Relaxed structures from a DFT study of atomic I adsorbed on Si-terminated TaSi2(10-12)

They can include metastable forms and reference structures, such as a clean host or a free molecule. Learned potentials proposed many of the starting structures, and made any amorphous part.

A slab (ISi60Ta27), relaxed in rev-vdW-DF2 with the first 45 atoms held:
88
Lattice="14.3049 0 0 -4.6427 10.6756 0 0 0 22.5" pbc="T T F"
Si 10.787 1.638 6
Si 6.519 2.264 6.038
Si -0.298 5.197 6
Si 9.74 5.822 6.038
Si 2.923 8.755 6
Si -1.344 9.381 6.038
Si 13.721 0.529 6.488
Si 2.636 4.087 6.488
Si 5.857 7.646 6.488
Ta 8.317 0.564 6.88
Si 4.068 1.101 6.86
Ta 11.538 4.123 6.88
Si 7.289 4.66 6.86
Ta 0.454 7.681 6.88
Si 10.509 8.218 6.86
Ta 0.257 3.004 7.31
Ta 3.478 6.563 7.31
Ta 6.698 10.121 7.31
Ta 1.67 0.107 7.74
Ta 4.891 3.665 7.74
Ta 8.112 7.224 7.74
Si 9.069 3.049 7.759
Si -2.015 6.607 7.759
Si 1.205 10.166 7.759
Si 12.182 1.921 8.132
Si 1.098 5.48 8.132
Si 4.319 9.038 8.132
Si 6.761 2.045 8.581
Si 2.493 2.671 8.62
Si 9.981 5.604 8.581
Si 5.714 6.229 8.62
Si -1.103 9.162 8.581
Si 8.935 9.788 8.62
Si 9.695 0.936 9.069
Si -1.389 4.494 9.069
Si 1.831 8.053 9.069
Si 0.042 1.508 9.442
Si 3.263 5.067 9.442
Si 6.483 8.625 9.442
Ta 4.291 0.971 9.461
Ta 7.512 4.53 9.461
Ta 10.733 8.088 9.461
Ta 10.536 3.411 9.891
Ta -0.548 6.97 9.891
Ta 2.672 10.528 9.891
Ta 11.95 0.515 10.293
Si 5.032 3.441 10.3
Ta 0.862 4.072 10.289
Ta 4.09 7.628 10.329
Si -2.816 10.56 10.31
Si 8.274 7.009 10.368
Si 8.191 2.32 10.686
Si 11.414 5.869 10.678
Si 0.322 9.44 10.691
Si 6.006 6.018 11.138
Si 12.772 3.08 11.159
Si 1.691 6.629 11.162
Si 4.919 10.19 11.181
Si 2.691 2.459 11.252
Si 9.143 9.587 11.26
Si 5.643 1.342 11.717
Si 8.852 4.924 11.723
Si -2.178 8.461 11.686
Ta 0.28 1.42 12.027
Ta 3.512 4.954 12.033
Ta 6.702 8.515 12.064
Si 10.382 1.945 12.207
Si -0.679 5.48 12.21
Si 2.503 9.079 12.18
Ta 3.33 0.23 12.373
Ta 6.525 3.732 12.364
Ta 9.855 7.368 12.39
Ta 7.916 0.914 12.83
Ta 11.123 4.497 12.838
Ta 0.061 8.038 12.845
Si 12.153 0.337 12.918
Si 1.143 3.876 12.928
Si 4.269 7.427 13
Si 4.125 2.627 13.242
Si -3.626 9.812 13.193
Si 6.056 5.921 13.529
Si 12.824 2.727 13.575
Si 8.865 3.302 13.627
Si 1.796 6.314 13.579
Si -2.174 6.882 13.631
Si 4.898 9.791 13.614
Si 1.005 10.433 13.633
I 8.063 7.671 14.557

A slab (ISi60Ta27), relaxed in rev-vdW-DF2 with the first 45 atoms held:
88
Lattice="14.3049 0 0 -4.6427 10.6756 0 0 0 22.5" pbc="T T F"
Si 10.787 1.638 6
Si 6.519 2.264 6.038
Si -0.298 5.197 6
Si 9.74 5.822 6.038
Si 2.923 8.755 6
Si -1.344 9.381 6.038
Si 13.721 0.529 6.488
Si 2.636 4.087 6.488
Si 5.857 7.646 6.488
Ta 8.317 0.564 6.88
Si 4.068 1.101 6.86
Ta 11.538 4.123 6.88
Si 7.289 4.66 6.86
Ta 0.454 7.681 6.88
Si 10.509 8.218 6.86
Ta 0.257 3.004 7.31
Ta 3.478 6.563 7.31
Ta 6.698 10.121 7.31
Ta 1.67 0.107 7.74
Ta 4.891 3.665 7.74
Ta 8.112 7.224 7.74
Si 9.069 3.049 7.759
Si -2.015 6.607 7.759
Si 1.205 10.166 7.759
Si 12.182 1.921 8.132
Si 1.098 5.48 8.132
Si 4.319 9.038 8.132
Si 6.761 2.045 8.581
Si 2.493 2.671 8.62
Si 9.981 5.604 8.581
Si 5.714 6.229 8.62
Si -1.103 9.162 8.581
Si 8.935 9.788 8.62
Si 9.695 0.936 9.069
Si -1.389 4.494 9.069
Si 1.831 8.053 9.069
Si 0.042 1.508 9.442
Si 3.263 5.067 9.442
Si 6.483 8.625 9.442
Ta 4.291 0.971 9.461
Ta 7.512 4.53 9.461
Ta 10.733 8.088 9.461
Ta 10.536 3.411 9.891
Ta -0.548 6.97 9.891
Ta 2.672 10.528 9.891
Ta 11.947 0.515 10.299
Si 5.047 3.445 10.304
Ta 0.862 4.071 10.3
Si 8.269 7.002 10.305
Ta 4.087 7.632 10.305
Si -2.826 10.555 10.304
Si 8.175 2.332 10.708
Si 11.397 5.886 10.694
Si 0.319 9.438 10.703
Si 2.706 2.465 11.229
Si 12.778 3.074 11.166
Si 1.696 6.628 11.178
Si 4.916 10.19 11.15
Si 5.921 6.022 11.259
Si 9.144 9.578 11.256
Si 5.659 1.375 11.731
Si 8.873 4.925 11.697
Si -2.225 8.478 11.716
Ta 0.292 1.406 12.022
Ta 3.515 4.964 12.022
Ta 6.735 8.52 12.017
Si 10.392 1.92 12.198
Si -0.688 5.463 12.204
Si 2.554 9.036 12.223
Ta 3.289 0.247 12.379
Ta 6.541 3.799 12.374
Ta 9.758 7.349 12.382
Ta 11.128 4.463 12.83
Ta 0.032 7.973 12.817
Si 12.216 0.269 12.935
Ta 7.935 0.917 12.874
Si 1.142 3.801 12.943
Si 4.352 7.374 12.956
Si 4.087 2.684 13.242
Si 7.383 6.221 13.233
Si -3.717 9.781 13.241
Si 4.987 9.786 13.537
Si 0.89 10.306 13.529
Si 12.775 2.656 13.571
Si 8.866 3.358 13.612
Si 1.649 6.151 13.581
Si -2.231 6.861 13.616
I 6.726 0.706 15.566

A slab (ISi60Ta27), relaxed in rev-vdW-DF2 with the first 45 atoms held:
88
Lattice="14.3049 0 0 -4.6427 10.6756 0 0 0 22.5" pbc="T T F"
Si 10.787 1.638 6
Si 6.519 2.264 6.038
Si -0.298 5.197 6
Si 9.74 5.822 6.038
Si 2.923 8.755 6
Si -1.344 9.381 6.038
Si 13.721 0.529 6.488
Si 2.636 4.087 6.488
Si 5.857 7.646 6.488
Ta 8.317 0.564 6.88
Si 4.068 1.101 6.86
Ta 11.538 4.123 6.88
Si 7.289 4.66 6.86
Ta 0.454 7.681 6.88
Si 10.509 8.218 6.86
Ta 0.257 3.004 7.31
Ta 3.478 6.563 7.31
Ta 6.698 10.121 7.31
Ta 1.67 0.107 7.74
Ta 4.891 3.665 7.74
Ta 8.112 7.224 7.74
Si 9.069 3.049 7.759
Si -2.015 6.607 7.759
Si 1.205 10.166 7.759
Si 12.182 1.921 8.132
Si 1.098 5.48 8.132
Si 4.319 9.038 8.132
Si 6.761 2.045 8.581
Si 2.493 2.671 8.62
Si 9.981 5.604 8.581
Si 5.714 6.229 8.62
Si -1.103 9.162 8.581
Si 8.935 9.788 8.62
Si 9.695 0.936 9.069
Si -1.389 4.494 9.069
Si 1.831 8.053 9.069
Si 0.042 1.508 9.442
Si 3.263 5.067 9.442
Si 6.483 8.625 9.442
Ta 4.291 0.971 9.461
Ta 7.512 4.53 9.461
Ta 10.733 8.088 9.461
Ta 10.536 3.411 9.891
Ta -0.548 6.97 9.891
Ta 2.672 10.528 9.891
Ta 11.947 0.516 10.296
Si 5.048 3.44 10.322
Ta 0.865 4.076 10.3
Si 8.281 7.008 10.321
Ta 4.089 7.636 10.295
Si -2.815 10.562 10.308
Si 8.18 2.326 10.692
Si 11.407 5.88 10.694
Si 0.317 9.443 10.692
Si 2.699 2.454 11.238
Si 12.782 3.089 11.171
Si 1.688 6.649 11.175
Si 4.903 10.21 11.166
Si 5.883 5.998 11.288
Si 9.148 9.579 11.254
Si 5.649 1.366 11.714
Si -2.201 8.485 11.706
Si 8.873 4.888 11.756
Ta 0.29 1.408 12.02
Ta 3.485 4.967 12.018
Ta 6.711 8.564 12.002
Si 10.431 1.908 12.172
Si -0.672 5.485 12.208
Si 2.528 9.046 12.209
Ta 3.329 0.232 12.378
Ta 6.547 3.767 12.418
Ta 9.805 7.351 12.38
Ta 7.916 0.911 12.834
Ta 11.147 4.473 12.845
Ta 0.054 8.04 12.841
Si 12.222 0.269 12.942
Si 1.124 3.827 12.944
Si 4.301 7.396 12.934
Si 7.46 6.384 13.138
Si 4.105 2.669 13.236
Si -3.705 9.787 13.238
Si 12.777 2.642 13.576
Si 8.95 3.21 13.617
Si 1.665 6.198 13.58
Si -2.201 6.875 13.615
Si 4.902 9.762 13.576
Si 1.008 10.44 13.623
I 6.542 5.033 15.158
